Relaxed surfaces of Al2MnFe (I4/mmm)

Miller indices refer to the conventional cell with roughly a = 3.8 Å, c = 7.4 Å. A slab's termination, or an adsorbate's site, needn't be the most stable one. Unless it was free, the lattice is the bulk crystal's, which may come from another functional.

A (112) slab (16 Al, 8 Fe and 8 Mn atoms), relaxed in r2SCAN:
32
Lattice="5.3855 0 0 0 9.1339 0 0 0 20.8047" pbc="T T F"
Al 1.368 0.915 7.006
Al 4.018 0.915 7.006
Al 1.368 5.482 7.006
Al 4.018 5.482 7.006
Mn 0 3.176 7.094
Mn 0 7.743 7.094
Fe 2.693 3.195 7.298
Fe 2.693 7.762 7.298
Fe 0 1.615 9.327
Mn 2.693 1.592 9.317
Al 1.338 3.905 9.308
Al 4.048 3.905 9.308
Fe 0 6.182 9.327
Mn 2.693 6.159 9.317
Al 1.338 8.472 9.308
Al 4.048 8.472 9.308
Al 1.355 2.25 11.497
Al 4.03 2.25 11.497
Fe 2.693 4.539 11.478
Mn 0 4.563 11.488
Al 1.355 6.817 11.497
Al 4.03 6.817 11.497
Mn 0 9.13 11.488
Fe 2.693 9.106 11.478
Fe 0 2.959 13.507
Fe 0 7.526 13.507
Mn 2.693 2.979 13.71
Mn 2.693 7.546 13.71
Al 1.325 0.673 13.798
Al 4.06 0.673 13.798
Al 1.325 5.24 13.798
Al 4.06 5.24 13.798

A (112) slab with N added as an adsorbate (32 Al, 16 Fe, 16 Mn and 1 N atoms, net moment 0.6 μB), relaxed in r2SCAN with the first 32 atoms held:
65
Lattice="5.3855 9.1339 0 -5.3855 9.1339 0 0 0 20.8047" pbc="T T F"
Mn 0 3.176 5.844
Al -1.368 5.482 5.756
Al 1.368 5.482 5.756
Mn 0 7.743 5.844
Al -4.018 10.049 5.756
Al -1.368 10.049 5.756
Al 1.368 10.049 5.756
Al 4.018 10.049 5.756
Mn 0 12.31 5.844
Al -1.368 14.616 5.756
Al 1.368 14.616 5.756
Mn 0 16.877 5.844
Fe -2.693 7.762 6.048
Fe 2.693 7.762 6.048
Fe -2.693 12.329 6.048
Fe 2.693 12.329 6.048
Fe 0 1.615 8.077
Al -1.338 3.905 8.058
Al 1.338 3.905 8.058
Mn -2.693 6.159 8.067
Fe 0 6.182 8.077
Mn 2.693 6.159 8.067
Al -4.048 8.472 8.058
Al -1.338 8.472 8.058
Al 1.338 8.472 8.058
Al 4.048 8.472 8.058
Mn -2.693 10.726 8.067
Fe 0 10.749 8.077
Mn 2.693 10.726 8.067
Al -1.338 13.039 8.058
Al 1.338 13.039 8.058
Fe 0 15.316 8.077
Al -1.358 6.825 10.237
Al 1.357 6.832 10.231
Fe -2.696 9.109 10.226
Mn 0.006 9.124 10.243
Fe 2.697 9.111 10.211
Al -1.355 11.387 10.245
Fe -2.691 13.678 10.217
Mn -0.01 13.695 10.218
Al -1.36 15.955 10.248
Al 1.347 15.96 10.229
Mn 0 18.265 10.21
Mn 0.005 4.581 10.283
Al -4.038 11.394 10.251
Al 1.371 11.401 10.264
Al 4.033 11.406 10.263
Fe 2.679 13.696 10.255
Fe -0.004 7.511 12.255
Fe 0.003 12.104 12.253
Fe -0.003 16.685 12.251
Fe -0.007 2.957 12.382
Mn -2.71 7.571 12.429
Mn -2.687 12.122 12.446
Al 1.375 5.286 12.506
Mn 2.681 7.57 12.458
Al -4.059 9.813 12.517
Al -1.324 9.817 12.543
Al 1.334 9.832 12.542
Al 4.043 9.763 12.469
Mn 2.694 12.166 12.522
Al -1.33 14.38 12.539
Al 1.288 14.408 12.504
Al -1.334 5.368 12.681
N -1.232 3.671 13.468

A (112) slab with N added as an adsorbate (32 Al, 16 Fe, 16 Mn and 1 N atoms, net moment 0.1 μB), relaxed in r2SCAN with the first 32 atoms held:
65
Lattice="5.3855 9.1339 0 -5.3855 9.1339 0 0 0 20.8047" pbc="T T F"
Mn 0 3.176 5.844
Al -1.368 5.482 5.756
Al 1.368 5.482 5.756
Mn 0 7.743 5.844
Al -4.018 10.049 5.756
Al -1.368 10.049 5.756
Al 1.368 10.049 5.756
Al 4.018 10.049 5.756
Mn 0 12.31 5.844
Al -1.368 14.616 5.756
Al 1.368 14.616 5.756
Mn 0 16.877 5.844
Fe -2.693 7.762 6.048
Fe 2.693 7.762 6.048
Fe -2.693 12.329 6.048
Fe 2.693 12.329 6.048
Fe 0 1.615 8.077
Al -1.338 3.905 8.058
Al 1.338 3.905 8.058
Mn -2.693 6.159 8.067
Fe 0 6.182 8.077
Mn 2.693 6.159 8.067
Al -4.048 8.472 8.058
Al -1.338 8.472 8.058
Al 1.338 8.472 8.058
Al 4.048 8.472 8.058
Mn -2.693 10.726 8.067
Fe 0 10.749 8.077
Mn 2.693 10.726 8.067
Al -1.338 13.039 8.058
Al 1.338 13.039 8.058
Fe 0 15.316 8.077
Al -1.358 6.836 10.226
Al 1.353 6.839 10.237
Fe -2.699 9.119 10.218
Mn -0.004 9.137 10.228
Fe 2.706 9.123 10.25
Mn 5.37 9.13 10.228
Al -4.045 11.395 10.245
Al 4.038 11.398 10.24
Fe -2.698 13.688 10.239
Mn 0.006 13.689 10.234
Fe 2.689 13.685 10.24
Al -1.352 15.955 10.244
Al 1.348 15.96 10.248
Mn 0.004 4.579 10.25
Al -1.361 11.394 10.253
Al 1.368 11.389 10.261
Fe 0.001 3.025 12.308
Fe -0.01 7.529 12.25
Fe 0.004 12.101 12.27
Fe 0.004 16.684 12.256
Mn -2.69 7.543 12.432
Mn 2.678 7.53 12.416
Al -1.339 5.302 12.491
Al 1.319 5.271 12.55
Al -4.021 9.779 12.479
Al -1.334 9.812 12.539
Al 1.29 9.774 12.504
Mn -2.723 12.122 12.456
Mn 2.659 12.113 12.532
Al -1.326 14.386 12.547
Al 4.058 9.678 12.608
Al 1.323 14.399 12.56
N -1.247 2.262 13.352

A (112) slab with O added as an adsorbate (32 Al, 16 Fe, 16 Mn and 1 O atoms, net moment 0.3 μB), relaxed in r2SCAN with the first 32 atoms held:
65
Lattice="5.3855 9.1339 0 -5.3855 9.1339 0 0 0 20.8047" pbc="T T F"
Mn 0 3.176 5.844
Al -1.368 5.482 5.756
Al 1.368 5.482 5.756
Mn 0 7.743 5.844
Al -4.018 10.049 5.756
Al -1.368 10.049 5.756
Al 1.368 10.049 5.756
Al 4.018 10.049 5.756
Mn 0 12.31 5.844
Al -1.368 14.616 5.756
Al 1.368 14.616 5.756
Mn 0 16.877 5.844
Fe -2.693 7.762 6.048
Fe 2.693 7.762 6.048
Fe -2.693 12.329 6.048
Fe 2.693 12.329 6.048
Fe 0 1.615 8.077
Al -1.338 3.905 8.058
Al 1.338 3.905 8.058
Mn -2.693 6.159 8.067
Fe 0 6.182 8.077
Mn 2.693 6.159 8.067
Al -4.048 8.472 8.058
Al -1.338 8.472 8.058
Al 1.338 8.472 8.058
Al 4.048 8.472 8.058
Mn -2.693 10.726 8.067
Fe 0 10.749 8.077
Mn 2.693 10.726 8.067
Al -1.338 13.039 8.058
Al 1.338 13.039 8.058
Fe 0 15.316 8.077
Mn 0.002 4.573 10.224
Al -1.348 6.819 10.219
Al 1.356 6.827 10.246
Mn -5.364 9.141 10.244
Mn -0.022 9.141 10.244
Fe 2.693 9.122 10.237
Al 1.354 11.387 10.241
Al 4.031 11.387 10.241
Fe -2.693 13.67 10.233
Mn -0.002 13.707 10.224
Fe 2.693 13.691 10.244
Al -1.356 15.961 10.246
Al 1.348 15.953 10.219
Fe -2.693 9.097 10.259
Al -4.021 11.394 10.265
Al -1.365 11.394 10.265
Fe -0.021 3.006 12.24
Fe -0.004 7.533 12.247
Fe 0.021 12.139 12.24
Fe 0.004 16.667 12.247
Mn -2.693 7.473 12.37
Mn 2.693 12.13 12.45
Al 1.33 5.26 12.527
Mn 2.693 7.575 12.467
Al -1.33 14.394 12.527
Al -1.318 5.244 12.558
Al -4.084 9.764 12.558
Al -1.302 9.764 12.558
Al 1.333 9.833 12.563
Al 4.052 9.833 12.563
Mn -2.693 12.146 12.552
Al 1.318 14.378 12.558
O -2.693 10.421 13.506

A (112) slab with O added as an adsorbate (32 Al, 16 Fe, 16 Mn and 1 O atoms, net moment 0.6 μB), relaxed in r2SCAN with the first 32 atoms held:
65
Lattice="5.3855 9.1339 0 -5.3855 9.1339 0 0 0 20.8047" pbc="T T F"
Mn 0 3.176 5.844
Al -1.368 5.482 5.756
Al 1.368 5.482 5.756
Mn 0 7.743 5.844
Al -4.018 10.049 5.756
Al -1.368 10.049 5.756
Al 1.368 10.049 5.756
Al 4.018 10.049 5.756
Mn 0 12.31 5.844
Al -1.368 14.616 5.756
Al 1.368 14.616 5.756
Mn 0 16.877 5.844
Fe -2.693 7.762 6.048
Fe 2.693 7.762 6.048
Fe -2.693 12.329 6.048
Fe 2.693 12.329 6.048
Fe 0 1.615 8.077
Al -1.338 3.905 8.058
Al 1.338 3.905 8.058
Mn -2.693 6.159 8.067
Fe 0 6.182 8.077
Mn 2.693 6.159 8.067
Al -4.048 8.472 8.058
Al -1.338 8.472 8.058
Al 1.338 8.472 8.058
Al 4.048 8.472 8.058
Mn -2.693 10.726 8.067
Fe 0 10.749 8.077
Mn 2.693 10.726 8.067
Al -1.338 13.039 8.058
Al 1.338 13.039 8.058
Fe 0 15.316 8.077
Mn -0.019 4.57 10.234
Al 1.35 6.817 10.229
Fe -2.693 9.128 10.225
Fe 2.693 9.094 10.223
Al 1.352 11.38 10.247
Al 4.033 11.38 10.247
Fe -2.693 13.697 10.218
Mn 0.019 13.704 10.234
Fe 2.693 13.65 10.208
Al -1.35 15.951 10.229
Al -4.01 6.827 10.266
Al -1.376 6.827 10.266
Mn -5.365 9.129 10.255
Mn -0.021 9.129 10.255
Al -4.027 11.398 10.25
Al -1.358 11.398 10.25
Fe 0.032 7.499 12.218
Fe -0.032 16.633 12.218
Fe 0.006 2.979 12.253
Fe -0.006 12.113 12.253
Mn 2.693 12.131 12.443
Mn -2.693 12.186 12.424
Al -1.333 5.249 12.518
Mn 2.693 7.529 12.464
Al 1.358 9.812 12.544
Al 4.027 9.812 12.544
Al 1.333 14.383 12.518
Al 1.313 5.245 12.556
Mn -2.693 7.579 12.618
Al -4.146 9.863 12.603
Al -1.24 9.863 12.603
Al -1.313 14.379 12.556
O -2.693 9.381 13.538

A (112) slab (32 Al, 16 Fe and 16 Mn atoms), relaxed in r2SCAN with the first 32 atoms held:
64
Lattice="5.3855 9.1339 0 -5.3855 9.1339 0 0 0 20.8047" pbc="T T F"
Mn 0 3.176 5.844
Al -1.368 5.482 5.756
Al 1.368 5.482 5.756
Mn 0 7.743 5.844
Al -4.018 10.049 5.756
Al -1.368 10.049 5.756
Al 1.368 10.049 5.756
Al 4.018 10.049 5.756
Mn 0 12.31 5.844
Al -1.368 14.616 5.756
Al 1.368 14.616 5.756
Mn 0 16.877 5.844
Fe -2.693 7.762 6.048
Fe 2.693 7.762 6.048
Fe -2.693 12.329 6.048
Fe 2.693 12.329 6.048
Fe 0 1.615 8.077
Al -1.338 3.905 8.058
Al 1.338 3.905 8.058
Mn -2.693 6.159 8.067
Fe 0 6.182 8.077
Mn 2.693 6.159 8.067
Al -4.048 8.472 8.058
Al -1.338 8.472 8.058
Al 1.338 8.472 8.058
Al 4.048 8.472 8.058
Mn -2.693 10.726 8.067
Fe 0 10.749 8.077
Mn 2.693 10.726 8.067
Al -1.338 13.039 8.058
Al 1.338 13.039 8.058
Fe 0 15.316 8.077
Mn 0.001 4.561 10.237
Al -1.354 6.817 10.244
Al 1.354 6.816 10.246
Fe -2.693 9.105 10.228
Mn -0.002 9.127 10.237
Fe 2.693 9.105 10.229
Al -4.03 11.382 10.247
Al -1.355 11.382 10.247
Al 1.354 11.383 10.246
Al 4.031 11.383 10.246
Fe -2.693 13.67 10.229
Mn -0.001 13.694 10.237
Fe 2.693 13.674 10.231
Al -1.354 15.95 10.246
Al 1.354 15.951 10.244
Mn 0.002 18.261 10.237
Fe -0.001 2.959 12.259
Fe 0 7.525 12.258
Fe 0.001 12.093 12.259
Fe 0 16.659 12.258
Al -1.326 5.241 12.547
Al 1.326 5.241 12.547
Mn -2.693 7.544 12.45
Mn 2.693 7.546 12.458
Al -4.059 9.804 12.549
Al -1.327 9.804 12.549
Al 1.325 9.806 12.547
Al 4.06 9.806 12.547
Mn -2.693 12.112 12.463
Mn 2.693 12.112 12.455
Al -1.326 14.375 12.547
Al 1.326 14.374 12.547
